Relaxed structures from a DFT study of Al on Re's site paired with one Re vacancy in Re2Al (I4/mmm)

They can include metastable forms and reference structures, such as a clean host or a free molecule. Learned potentials proposed many of the starting structures, and made any amorphous part.

A periodic cell (Al33Re62), relaxed in r2SCAN:
95
Lattice="0 -11.9363 0 -11.9363 0 0 -5.9681 -5.9681 -9.5668" pbc="T T T"
Al -17.887 -14.903 -9.562
Al -14.907 -14.905 -9.554
Al -17.834 -9.009 -9.555
Al -9.021 -9.031 -9.555
Al -14.884 -17.865 -9.542
Al -17.826 -17.841 -9.547
Al -9.038 -17.808 -9.531
Al -11.95 -14.907 -9.532
Al -14.887 -11.975 -9.536
Al -8.996 -11.975 -9.546
Re -7.462 -7.453 -8.066
Re -7.448 -16.415 -7.976
Re -7.467 -10.455 -7.974
Re -16.393 -7.454 -7.969
Re -13.443 -7.468 -7.955
Re -10.431 -7.471 -7.982
Re -16.394 -16.404 -7.934
Re -13.405 -16.385 -7.891
Re -10.486 -16.369 -7.894
Re -13.397 -13.46 -7.872
Re -16.407 -13.414 -7.934
Re -10.483 -13.445 -7.892
Re -7.449 -13.416 -7.948
Re -16.395 -10.459 -7.942
Re -13.443 -10.452 -7.943
Re -10.448 -10.457 -7.938
Re -11.922 -6.007 -6.453
Re -14.921 -14.898 -6.365
Re -8.921 -14.924 -6.447
Re -5.965 -14.922 -6.397
Re -14.924 -11.926 -6.354
Re -11.956 -11.933 -6.388
Re -8.952 -11.934 -6.384
Re -5.975 -11.925 -6.4
Re -11.935 -8.957 -6.417
Re -14.925 -8.949 -6.396
Re -8.939 -8.944 -6.429
Re -5.978 -8.941 -6.432
Re -14.916 -5.973 -6.367
Re -8.937 -5.982 -6.421
Re -5.983 -5.988 -6.432
Al -10.504 -13.506 -4.856
Al -13.295 -4.42 -4.907
Al -7.468 -13.424 -4.783
Al -4.532 -13.398 -4.792
Al -13.426 -10.405 -4.775
Al -10.439 -10.426 -4.784
Al -7.466 -10.427 -4.803
Al -4.487 -10.43 -4.778
Al -13.423 -7.472 -4.782
Al -10.431 -7.471 -4.806
Al -7.465 -7.465 -4.807
Al -4.489 -7.465 -4.794
Al -7.462 -4.489 -4.802
Al -4.543 -4.537 -4.811
Al -10.468 -4.45 -4.844
Re -13.387 -13.5 -4.741
Re -2.992 -11.975 -3.158
Re -8.961 -11.929 -3.19
Re -5.983 -11.919 -3.176
Re -5.98 -8.951 -3.188
Re -11.92 -8.942 -3.163
Re -8.949 -8.947 -3.187
Re -2.994 -8.946 -3.154
Re -11.927 -5.956 -3.204
Re -8.961 -5.969 -3.204
Re -5.987 -5.98 -3.199
Re -2.979 -5.97 -3.175
Re -8.973 -2.994 -3.19
Re -5.994 -2.991 -3.151
Al -2.957 -3.012 -3.18
Re -11.928 -11.928 -3.133
Re -11.984 -2.987 -3.082
Re -4.479 -1.469 -1.653
Re -10.419 -10.425 -1.605
Re -7.463 -10.433 -1.62
Re -4.505 -10.414 -1.61
Re -1.485 -10.421 -1.643
Re -7.461 -7.459 -1.622
Re -4.5 -7.456 -1.633
Re -10.434 -7.448 -1.622
Re -1.48 -7.449 -1.628
Re -10.41 -4.507 -1.601
Re -7.476 -4.497 -1.63
Re -4.486 -4.486 -1.646
Re -1.482 -4.517 -1.611
Re -10.404 -1.474 -1.632
Re -7.479 -1.482 -1.635
Al -1.498 -1.455 -1.519
Al -5.976 -11.933 -0.01
Al -2.998 -8.925 -0.004
Al -11.926 -5.967 -0.007
Al -5.975 -5.969 -0.003
Al -8.942 -2.994 -0.009
Al -5.984 -3.001 -0.005

A periodic cell (Al33Re62), relaxed in r2SCAN:
95
Lattice="0 -11.9363 0 -11.9363 0 0 -5.9681 -5.9681 -9.5668" pbc="T T T"
Al -11.938 -17.888 -9.556
Al -14.908 -14.917 -9.557
Al -11.935 -14.909 -9.561
Al -8.968 -14.913 -9.565
Al -11.937 -11.961 -9.564
Al -9.029 -17.821 -9.527
Al -16.54 -7.335 -8.06
Re -7.454 -16.41 -7.995
Re -7.467 -13.435 -7.962
Re -16.411 -10.476 -7.964
Re -13.417 -10.463 -7.972
Re -10.448 -10.46 -7.962
Re -7.472 -10.478 -8.006
Re -10.448 -7.456 -7.958
Re -7.458 -7.451 -8.003
Re -16.414 -16.4 -7.928
Re -13.402 -16.393 -7.945
Re -10.468 -16.387 -7.93
Re -16.407 -13.433 -7.939
Re -13.41 -13.441 -7.937
Re -10.454 -13.439 -7.933
Re -13.414 -7.458 -7.927
Re -14.943 -8.956 -6.457
Re -5.968 -8.962 -6.464
Re -14.907 -14.921 -6.389
Re -8.941 -14.925 -6.397
Re -5.982 -14.921 -6.412
Re -14.911 -11.941 -6.409
Re -11.936 -11.935 -6.386
Re -8.941 -11.93 -6.411
Re -5.983 -11.941 -6.414
Re -11.929 -8.968 -6.415
Re -8.941 -8.964 -6.445
Re -14.927 -5.971 -6.434
Re -11.931 -5.962 -6.381
Re -8.945 -5.965 -6.427
Re -6.011 -5.935 -6.421
Re -11.936 -14.921 -6.301
Al -13.483 -13.359 -4.793
Al -10.376 -13.373 -4.797
Al -7.459 -13.429 -4.777
Al -4.478 -13.424 -4.787
Al -10.434 -10.453 -4.784
Al -4.468 -10.454 -4.791
Al -13.451 -10.432 -4.797
Al -7.448 -10.427 -4.814
Al -13.444 -7.491 -4.794
Al -10.425 -7.483 -4.806
Al -7.454 -7.477 -4.812
Al -4.492 -7.466 -4.846
Al -13.484 -4.531 -4.795
Al -10.386 -4.519 -4.793
Al -7.456 -4.481 -4.789
Al -4.469 -4.468 -4.777
Re -8.932 -11.921 -3.161
Re -5.973 -11.923 -3.172
Re -11.924 -8.968 -3.16
Re -8.949 -8.969 -3.171
Re -5.963 -8.953 -3.196
Re -3.002 -8.961 -3.165
Re -11.93 -6.007 -3.152
Re -8.933 -5.991 -3.193
Re -5.964 -5.977 -3.181
Re -3.007 -5.997 -3.187
Al -11.938 -2.951 -3.172
Re -5.974 -2.988 -3.154
Re -11.904 -11.911 -3.129
Re -2.974 -11.944 -3.119
Re -8.944 -2.986 -3.12
Re -2.956 -2.976 -3.09
Re -10.447 -10.453 -1.584
Re -7.446 -10.43 -1.616
Re -4.497 -10.431 -1.601
Re -1.494 -10.427 -1.621
Re -10.428 -7.476 -1.629
Re -7.452 -7.469 -1.622
Re -4.487 -7.464 -1.619
Re -1.504 -7.471 -1.641
Re -10.44 -4.508 -1.646
Re -7.455 -4.498 -1.624
Re -4.485 -4.494 -1.618
Re -1.502 -4.465 -1.643
Re -10.478 -1.461 -1.566
Re -7.463 -1.481 -1.603
Re -4.503 -1.479 -1.628
Al -1.349 -1.311 -1.394
Al -8.903 -11.867 -0.022
Al -11.93 -8.962 -0.004
Al -11.934 -6.037 -0.012
Al -8.934 -6.005 -0.01
Al -3.002 -5.998 -0.017
Re -11.908 -3.003 -0.026
Al -8.919 -3.008 0
Al -5.972 -2.994 -0.004
Al -3.024 -3 -0.007

A periodic cell (Al33Re62), relaxed in r2SCAN:
95
Lattice="0 -11.9363 0 -11.9363 0 0 -5.9681 -5.9681 -9.5668" pbc="T T T"
Al -9 -17.859 -9.557
Al -5.973 -17.858 -9.553
Al -14.918 -14.916 -9.561
Al -14.9 -11.958 -9.562
Re -5.966 -8.907 -9.545
Re -13.413 -16.404 -7.971
Re -10.447 -16.403 -7.962
Re -7.475 -16.405 -7.979
Re -16.424 -13.418 -7.953
Re -13.416 -13.431 -7.963
Re -10.433 -13.423 -7.97
Re -7.469 -13.417 -7.988
Re -13.41 -10.458 -7.965
Re -10.423 -10.449 -7.991
Re -10.418 -7.476 -7.984
Re -16.414 -16.407 -7.917
Re -16.421 -10.463 -7.945
Re -7.459 -10.448 -7.894
Al -16.432 -7.477 -7.887
Re -13.412 -7.466 -7.928
Re -7.471 -7.466 -7.921
Re -14.901 -14.915 -6.417
Re -11.937 -14.921 -6.412
Re -8.95 -14.915 -6.409
Re -5.99 -14.908 -6.414
Re -14.904 -11.955 -6.41
Re -5.972 -11.962 -6.398
Re -11.92 -11.938 -6.415
Re -8.963 -11.95 -6.393
Re -14.911 -8.982 -6.415
Re -11.909 -8.966 -6.417
Re -8.979 -8.958 -6.392
Re -5.971 -8.964 -6.37
Re -11.92 -5.962 -6.42
Re -8.975 -5.955 -6.397
Re -5.998 -5.953 -6.399
Re -14.896 -5.95 -6.41
Al -10.469 -13.465 -4.757
Al -4.448 -13.462 -4.775
Al -13.417 -13.426 -4.766
Al -7.473 -13.427 -4.779
Al -10.442 -10.463 -4.779
Al -4.476 -10.465 -4.788
Al -13.427 -10.442 -4.797
Al -7.46 -10.44 -4.788
Al -13.423 -7.46 -4.789
Al -7.482 -7.46 -4.783
Al -10.466 -7.433 -4.772
Al -4.456 -7.437 -4.816
Al -13.424 -4.502 -4.792
Al -10.463 -4.461 -4.771
Al -7.468 -4.485 -4.79
Al -4.468 -4.469 -4.79
Re -11.903 -11.921 -3.182
Re -8.946 -11.934 -3.167
Re -5.971 -11.945 -3.167
Re -3.003 -11.926 -3.183
Re -11.909 -8.954 -3.159
Re -3.011 -8.952 -3.176
Re -8.969 -8.947 -3.159
Re -5.963 -8.945 -3.176
Re -8.963 -5.973 -3.153
Re -5.974 -5.979 -3.178
Re -8.952 -2.99 -3.156
Re -5.983 -2.988 -3.164
Re -11.957 -5.941 -3.109
Re -2.966 -5.944 -3.129
Re -2.94 -3.051 -3.128
Re -11.991 -3.046 -3.127
Re -1.497 -10.459 -1.666
Re -1.499 -7.485 -1.674
Al -1.454 -1.463 -1.67
Re -10.438 -10.447 -1.589
Re -7.454 -10.436 -1.625
Re -4.488 -10.441 -1.62
Re -10.449 -7.458 -1.586
Re -7.46 -7.464 -1.62
Re -4.483 -7.459 -1.61
Re -10.443 -4.466 -1.599
Re -7.462 -4.485 -1.625
Re -4.507 -4.486 -1.643
Re -10.455 -1.497 -1.602
Re -7.468 -1.493 -1.609
Re -4.468 -1.514 -1.637
Al -2.952 -5.943 -0.059
Al -0.092 -5.9 -0.077
Al -2.901 -3.084 -0.081
Al -8.904 -11.896 -0.011
Al -2.99 -8.954 -0.021
Al -0.005 -8.951 -0.003
Al -5.964 -8.947 -0.008
Al -5.969 -5.978 -0.007
Al -8.902 -3.011 0.001
Al -5.965 -2.987 -0.007
Al -5.962 -0.005 -0.008

A periodic cell (Al33Re62), relaxed in r2SCAN:
95
Lattice="0 -11.9363 0 -11.9363 0 0 -5.9681 -5.9681 -9.5668" pbc="T T T"
Al -14.899 -17.889 -9.555
Al -11.945 -17.898 -9.566
Al -9.007 -17.848 -9.553
Al -11.955 -14.918 -9.553
Al -17.852 -9.011 -9.551
Al -9.019 -9.019 -9.558
Al -17.849 -17.847 -9.545
Al -17.891 -14.909 -9.549
Al -14.909 -14.913 -9.547
Al -14.91 -11.955 -9.547
Re -7.458 -16.404 -7.956
Re -10.447 -10.45 -7.953
Re -7.456 -10.447 -7.963
Re -16.405 -7.465 -7.966
Re -10.44 -7.464 -7.97
Re -7.461 -7.463 -8.047
Re -16.396 -16.397 -7.911
Re -13.438 -16.399 -7.913
Re -10.458 -16.4 -7.941
Re -16.405 -13.434 -7.877
Re -13.433 -13.434 -7.912
Re -10.45 -13.428 -7.945
Re -7.458 -13.424 -7.934
Re -16.402 -10.46 -7.925
Re -13.429 -10.457 -7.933
Re -13.423 -7.461 -7.949
Re -11.937 -14.916 -6.369
Re -8.957 -14.921 -6.406
Re -5.969 -14.916 -6.386
Re -14.923 -11.948 -6.37
Re -11.922 -11.929 -6.398
Re -8.954 -11.929 -6.404
Re -5.968 -11.937 -6.392
Re -14.919 -8.952 -6.405
Re -11.928 -8.953 -6.405
Re -8.944 -8.946 -6.425
Re -5.976 -8.943 -6.424
Re -14.919 -5.979 -6.388
Re -11.926 -5.979 -6.406
Re -8.944 -5.978 -6.427
Re -5.989 -5.996 -6.435
Re -14.926 -14.917 -6.303
Al -13.362 -13.35 -4.799
Al -10.428 -13.418 -4.783
Al -7.458 -13.425 -4.789
Al -4.476 -10.459 -4.79
Al -13.422 -10.442 -4.777
Al -10.441 -10.441 -4.779
Al -7.464 -10.43 -4.795
Al -13.419 -7.48 -4.784
Al -10.425 -7.469 -4.798
Al -7.47 -7.471 -4.798
Al -4.489 -7.476 -4.802
Al -13.393 -4.515 -4.787
Al -10.433 -4.485 -4.787
Al -7.471 -4.49 -4.802
Al -4.554 -4.549 -4.834
Al -3.157 -2.846 -3.422
Re -8.952 -11.922 -3.167
Re -5.961 -11.94 -3.203
Re -8.954 -8.951 -3.167
Re -11.916 -8.949 -3.162
Re -5.969 -8.949 -3.181
Re -2.994 -8.946 -3.164
Re -11.918 -5.983 -3.175
Re -8.953 -5.977 -3.174
Re -5.978 -5.989 -3.197
Re -2.996 -6.002 -3.158
Re -8.948 -2.995 -3.166
Re -5.994 -2.989 -3.18
Re -11.925 -11.942 -3.126
Re -3.016 -11.944 -3.138
Re -11.922 -3 -3.126
Re -4.467 -4.463 -1.682
Re -1.499 -4.439 -1.712
Re -4.489 -1.461 -1.677
Re -10.427 -10.43 -1.588
Re -7.447 -10.447 -1.628
Re -4.494 -10.432 -1.623
Re -1.493 -10.422 -1.647
Re -10.439 -7.457 -1.6
Re -7.457 -7.46 -1.609
Re -4.492 -7.46 -1.615
Re -1.484 -7.46 -1.626
Re -10.426 -4.493 -1.608
Re -7.45 -4.487 -1.633
Re -10.405 -1.489 -1.628
Re -7.452 -1.485 -1.643
Al -1.513 -1.507 -1.593
Al -2.989 -8.938 0
Al -5.967 -5.962 -0.006
Al -2.987 -5.966 -0.009
Al -0.002 -5.969 -0.001
Al -8.924 -2.996 -0.001
Al -5.971 -2.994 -0.009

A periodic cell (Al33Re62), relaxed in r2SCAN:
95
Lattice="0 -11.9363 0 -11.9363 0 0 -5.9681 -5.9681 -9.5668" pbc="T T T"
Re -16.402 -16.404 -7.963
Re -13.426 -16.41 -7.957
Re -10.454 -16.392 -7.96
Re -16.407 -13.428 -7.957
Re -10.441 -13.43 -7.961
Re -16.39 -10.457 -7.959
Re -13.427 -10.444 -7.961
Re -10.432 -10.435 -7.984
Re -7.462 -16.417 -7.937
Re -13.428 -13.431 -7.948
Re -7.459 -13.429 -7.94
Re -7.461 -10.431 -7.93
Re -16.414 -7.465 -7.937
Re -13.426 -7.462 -7.94
Re -10.428 -7.464 -7.929
Al -7.535 -7.538 -7.943
Re -14.919 -14.922 -6.41
Re -11.936 -14.917 -6.403
Re -8.961 -14.915 -6.405
Re -5.956 -14.92 -6.411
Re -14.914 -11.939 -6.403
Re -11.928 -11.93 -6.426
Re -8.966 -11.935 -6.419
Re -5.958 -11.936 -6.416
Re -14.912 -8.964 -6.405
Re -11.932 -8.969 -6.419
Re -8.985 -8.987 -6.396
Re -5.952 -8.967 -6.402
Re -14.917 -5.959 -6.411
Re -11.933 -5.96 -6.416
Re -8.963 -5.955 -6.403
Re -5.968 -5.971 -6.418
Al -13.428 -13.431 -4.755
Al -10.448 -13.422 -4.789
Al -7.455 -13.426 -4.786
Al -4.472 -13.43 -4.787
Al -13.419 -10.451 -4.789
Al -10.454 -10.456 -4.777
Al -7.458 -10.443 -4.785
Al -4.476 -10.446 -4.786
Al -13.423 -7.458 -4.786
Al -10.44 -7.461 -4.785
Al -7.46 -7.463 -4.817
Al -4.48 -7.453 -4.782
Al -13.427 -4.475 -4.787
Al -10.444 -4.478 -4.786
Al -7.451 -4.483 -4.782
Al -4.486 -4.488 -4.795
Re -11.937 -11.94 -3.153
Re -8.949 -11.927 -3.161
Re -5.965 -11.929 -3.156
Re -2.996 -11.923 -3.17
Re -11.924 -8.951 -3.161
Re -8.951 -8.954 -3.162
Re -5.968 -8.948 -3.169
Re -2.994 -8.947 -3.167
Re -11.926 -5.968 -3.156
Re -8.946 -5.971 -3.169
Re -2.998 -5.967 -3.153
Re -11.921 -2.998 -3.169
Re -8.944 -2.996 -3.167
Re -5.964 -3.001 -3.153
Re -3.016 -3.019 -3.176
Re -5.96 -5.962 -3.146
Re -10.433 -10.436 -1.609
Re -7.457 -10.442 -1.615
Re -4.486 -10.424 -1.612
Re -1.494 -10.449 -1.635
Re -10.439 -7.46 -1.615
Re -7.46 -7.462 -1.623
Re -4.473 -7.462 -1.61
Re -1.491 -7.461 -1.632
Re -10.421 -4.489 -1.612
Re -7.459 -4.476 -1.61
Re -4.464 -4.467 -1.588
Re -1.493 -4.463 -1.642
Al -1.567 -1.569 -1.629
Re -10.446 -1.496 -1.635
Re -7.458 -1.494 -1.632
Re -4.46 -1.496 -1.642
Al -11.888 -11.891 -0.002
Al -3.064 -11.877 -0.002
Al -8.945 -8.948 -0.002
Al -5.973 -8.944 -0.002
Al -2.979 -8.94 -0.003
Al -0.001 -8.943 -0.003
Al -8.942 -5.976 -0.002
Al -5.968 -5.971 -0.002
Al -0.006 -5.969 -0.003
Al -2.968 -5.946 -0.002
Al -11.875 -3.067 -0.002
Al -8.937 -2.982 -0.002
Al -5.943 -2.971 -0.002
Al -8.94 -0.004 -0.002
Al -5.966 -0.009 -0.003

A periodic cell (Al33Re62), relaxed in r2SCAN:
95
Lattice="0 -11.9363 0 -11.9363 0 0 -5.9681 -5.9681 -9.5668" pbc="T T T"
Al -11.973 -17.889 -9.565
Al -8.943 -14.92 -9.564
Al -5.968 -14.91 -9.56
Al -11.985 -8.959 -9.562
Re -8.878 -8.847 -9.556
Re -16.39 -16.4 -7.954
Re -13.448 -16.42 -7.972
Re -10.434 -16.424 -7.98
Re -16.397 -13.43 -7.956
Re -13.445 -13.417 -7.967
Re -10.431 -13.415 -7.971
Re -16.402 -10.453 -7.964
Re -13.435 -10.457 -7.958
Re -10.44 -10.46 -8.001
Re -7.463 -16.425 -7.921
Re -7.459 -13.43 -7.932
Re -7.452 -10.464 -7.946
Re -16.431 -7.463 -7.919
Re -13.442 -7.452 -7.934
Re -10.464 -7.446 -7.949
Al -7.45 -7.452 -7.843
Re -11.937 -14.92 -6.495
Re -14.904 -14.921 -6.38
Re -8.977 -14.916 -6.392
Re -5.949 -14.916 -6.407
Re -8.97 -11.95 -6.396
Re -14.909 -11.948 -6.394
Re -11.932 -11.945 -6.398
Re -5.949 -11.947 -6.399
Re -14.919 -8.97 -6.399
Re -11.939 -8.964 -6.427
Re -8.964 -8.969 -6.422
Re -5.944 -8.99 -6.386
Re -14.905 -5.944 -6.383
Re -11.953 -5.938 -6.388
Re -8.995 -5.94 -6.377
Re -5.939 -5.942 -6.372
Al -7.448 -13.429 -4.793
Al -4.473 -13.425 -4.78
Al -4.461 -10.461 -4.772
Al -13.433 -10.441 -4.797
Al -10.433 -10.43 -4.818
Al -7.454 -10.444 -4.794
Al -13.428 -7.473 -4.796
Al -10.446 -7.473 -4.807
Al -7.454 -7.465 -4.826
Al -4.476 -7.469 -4.782
Al -7.454 -4.474 -4.79
Al -4.476 -4.473 -4.776
Al -13.396 -13.463 -4.742
Al -10.517 -13.489 -4.726
Al -13.367 -4.392 -4.703
Al -10.494 -4.431 -4.743
Re -11.894 -11.874 -3.164
Re -8.945 -11.922 -3.188
Re -5.969 -11.927 -3.164
Re -11.921 -8.95 -3.178
Re -5.966 -8.956 -3.158
Re -2.991 -8.961 -3.167
Re -8.946 -8.95 -3.182
Re -8.95 -5.974 -3.194
Re -5.967 -5.97 -3.165
Re -2.994 -5.974 -3.184
Re -5.97 -2.995 -3.159
Re -2.969 -11.958 -3.146
Re -11.927 -6.005 -3.143
Re -8.924 -2.991 -3.14
Re -3.051 -3.019 -3.119
Al -1.361 -1.621 -1.799
Re -1.491 -4.469 -1.681
Re -10.477 -4.445 -1.703
Re -10.505 -1.495 -1.719
Re -10.425 -10.418 -1.62
Re -7.472 -10.446 -1.617
Re -4.469 -10.45 -1.605
Re -1.488 -10.435 -1.623
Re -10.43 -7.467 -1.626
Re -7.472 -7.457 -1.626
Re -4.469 -7.458 -1.618
Re -1.494 -7.472 -1.64
Re -7.463 -4.488 -1.624
Re -4.493 -4.496 -1.571
Re -7.462 -1.482 -1.64
Re -4.511 -1.492 -1.592
Al -2.954 -11.953 -0.037
Al -11.871 -11.883 -0.007
Al -8.944 -8.944 -0.001
Al -5.97 -8.949 -0.007
Al -11.917 -5.989 -0.008
Al -5.988 -5.99 -0.002
Al -2.955 -5.983 -0.021
Al -8.978 -5.946 -0.031
Al -11.9 -3.026 -0.004
Al -8.965 -2.98 -0.008
Al -8.98 -0.029 -0.02

A periodic cell (Al33Re62), relaxed in r2SCAN:
95
Lattice="0 -11.9363 0 -11.9363 0 0 -5.9681 -5.9681 -9.5668" pbc="T T T"
Al -14.919 -14.912 -9.56
Al -8.95 -14.915 -9.556
Al -5.959 -14.905 -9.553
Al -11.953 -11.939 -9.55
Al -17.851 -8.999 -9.56
Al -11.966 -8.956 -9.553
Al -11.952 -5.969 -9.565
Al -11.95 -14.917 -9.521
Re -13.463 -16.442 -7.97
Re -10.413 -16.438 -7.967
Re -7.445 -16.44 -7.973
Re -13.461 -13.39 -7.957
Re -7.453 -10.432 -7.965
Re -16.422 -7.465 -7.955
Re -10.427 -7.459 -7.963
Re -7.459 -7.459 -7.974
Re -16.404 -16.428 -7.943
Re -16.407 -13.407 -7.939
Re -10.428 -13.407 -7.938
Re -7.458 -13.403 -7.944
Re -16.409 -10.446 -7.928
Re -13.459 -10.436 -7.944
Re -10.433 -10.446 -7.942
Re -13.457 -7.458 -7.947
Al -11.941 -14.919 -6.512
Re -14.901 -14.917 -6.405
Re -8.93 -14.935 -6.42
Re -5.968 -14.924 -6.428
Re -14.916 -11.942 -6.353
Re -11.949 -11.916 -6.401
Re -8.947 -11.927 -6.35
Re -5.971 -11.924 -6.389
Re -14.935 -8.948 -6.379
Re -11.941 -8.944 -6.429
Re -8.944 -8.947 -6.407
Re -5.97 -8.95 -6.393
Re -14.928 -5.975 -6.372
Re -11.935 -5.952 -6.42
Re -8.954 -5.964 -6.385
Re -5.97 -5.978 -6.397
Re -10.492 -13.506 -4.832
Al -7.42 -13.426 -4.785
Al -4.488 -13.426 -4.788
Al -4.467 -10.456 -4.758
Al -13.448 -10.41 -4.782
Al -10.437 -10.391 -4.8
Al -7.447 -10.419 -4.782
Al -13.431 -7.47 -4.785
Al -10.441 -7.466 -4.802
Al -7.461 -7.463 -4.782
Al -4.492 -7.467 -4.783
Al -7.43 -4.498 -4.797
Al -4.487 -4.479 -4.793
Al -13.386 -13.463 -4.708
Al -13.444 -4.486 -4.714
Al -10.499 -4.425 -4.72
Re -11.882 -11.881 -3.199
Re -8.949 -11.917 -3.207
Re -5.975 -11.925 -3.156
Re -8.955 -8.951 -3.166
Re -5.965 -8.952 -3.158
Re -11.924 -8.941 -3.159
Re -2.999 -8.948 -3.153
Re -11.932 -5.996 -3.155
Re -8.958 -5.97 -3.191
Re -5.968 -5.971 -3.167
Re -3.012 -5.988 -3.157
Re -8.935 -2.979 -3.194
Re -5.982 -3.001 -3.159
Re -2.965 -11.965 -3.11
Re -3.033 -3.021 -3.139
Al -1.32 -1.632 -1.804
Re -10.473 -4.449 -1.694
Re -1.483 -4.446 -1.721
Re -10.472 -1.513 -1.735
Re -10.433 -10.43 -1.601
Re -7.467 -10.441 -1.612
Re -4.485 -10.439 -1.596
Re -1.488 -10.419 -1.642
Re -10.433 -7.455 -1.612
Re -7.47 -7.453 -1.621
Re -4.486 -7.46 -1.596
Re -1.5 -7.46 -1.623
Re -7.472 -4.487 -1.624
Re -4.506 -4.492 -1.593
Re -7.474 -1.487 -1.635
Re -4.519 -1.495 -1.632
Al -11.897 -11.937 -0.011
Al -2.986 -11.935 -0.024
Al -11.929 -5.954 -0.007
Al -2.972 -5.955 0
Al -8.977 -5.943 -0.015
Al -8.973 -2.986 -0.017
Al -2.99 -3.011 -0.01
Al -8.981 -0.032 -0.033

A periodic cell (Al33Re62), relaxed in r2SCAN:
95
Lattice="0 -11.9363 0 -11.9363 0 0 -5.9681 -5.9681 -9.5668" pbc="T T T"
Al -17.833 -17.836 -9.563
Al -17.874 -8.974 -9.554
Re -16.395 -16.402 -7.964
Re -13.421 -16.419 -7.975
Re -10.442 -16.432 -7.992
Re -7.472 -16.45 -7.951
Re -16.405 -13.434 -7.971
Re -13.429 -13.432 -7.961
Re -10.447 -13.435 -7.955
Re -16.406 -10.453 -7.969
Re -10.457 -10.451 -7.99
Re -13.414 -10.437 -7.981
Re -7.469 -10.445 -7.955
Re -13.414 -7.457 -7.963
Re -7.457 -13.436 -7.94
Re -16.417 -7.459 -7.926
Re -10.427 -7.472 -7.856
Al -7.485 -7.444 -7.869
Re -14.918 -14.916 -6.418
Re -11.937 -14.934 -6.423
Re -8.963 -14.932 -6.415
Re -5.952 -14.925 -6.42
Re -5.946 -11.953 -6.411
Re -14.918 -11.941 -6.426
Re -11.943 -11.936 -6.418
Re -8.962 -11.942 -6.417
Re -14.907 -8.965 -6.417
Re -11.958 -8.979 -6.402
Re -8.962 -8.985 -6.383
Re -5.962 -8.982 -6.399
Re -14.905 -5.953 -6.408
Re -11.956 -5.946 -6.389
Re -8.974 -5.934 -6.362
Re -5.946 -5.943 -6.382
Al -13.425 -13.431 -4.773
Al -10.447 -13.434 -4.795
Al -7.452 -13.434 -4.792
Al -4.489 -13.435 -4.788
Al -13.461 -10.479 -4.77
Al -7.437 -10.475 -4.776
Al -4.471 -10.454 -4.793
Al -10.45 -10.446 -4.798
Al -13.425 -7.46 -4.789
Al -10.456 -7.462 -4.778
Al -7.456 -7.454 -4.815
Al -4.474 -7.457 -4.783
Al -10.45 -4.478 -4.784
Al -4.463 -4.458 -4.771
Al -13.464 -4.44 -4.757
Al -7.43 -4.447 -4.763
Re -11.916 -11.915 -3.199
Re -8.954 -11.918 -3.173
Re -11.94 -8.96 -3.17
Re -8.942 -8.957 -3.175
Re -2.987 -8.951 -3.17
Re -5.978 -8.948 -3.172
Re -11.934 -5.972 -3.165
Re -8.941 -5.96 -3.154
Re -5.971 -5.962 -3.152
Re -2.984 -5.964 -3.154
Re -11.921 -3.019 -3.189
Re -8.954 -3.003 -3.159
Re -5.937 -11.958 -3.12
Re -3.051 -11.973 -3.134
Re -5.936 -2.965 -3.107
Re -3.039 -2.923 -3.114
Re -7.489 -1.486 -1.669
Al -1.45 -1.511 -1.679
Re -1.512 -10.473 -1.625
Re -10.437 -10.433 -1.624
Re -7.46 -10.44 -1.606
Re -4.486 -10.411 -1.639
Re -10.439 -7.468 -1.623
Re -7.462 -7.463 -1.621
Re -4.478 -7.46 -1.628
Re -1.491 -7.467 -1.633
Re -10.443 -4.48 -1.611
Re -7.452 -4.47 -1.592
Re -4.46 -4.47 -1.599
Re -1.491 -4.47 -1.607
Re -10.474 -1.492 -1.644
Al -5.896 -2.892 -0.072
Al -3.093 -0.107 -0.103
Al -5.946 -0.033 -0.051
Al -8.947 -8.952 -0.009
Al -2.977 -8.953 -0.002
Al -0.009 -8.958 -0.007
Al -5.97 -8.946 -0.004
Al -11.929 -5.996 -0.005
Al -8.948 -5.971 -0.009
Al -5.972 -5.989 -0.006
Al -2.983 -6.011 -0.003
Al -8.953 -2.974 -0.003
Re -2.937 -2.907 -0.008
Al -8.956 -0.006 -0.009
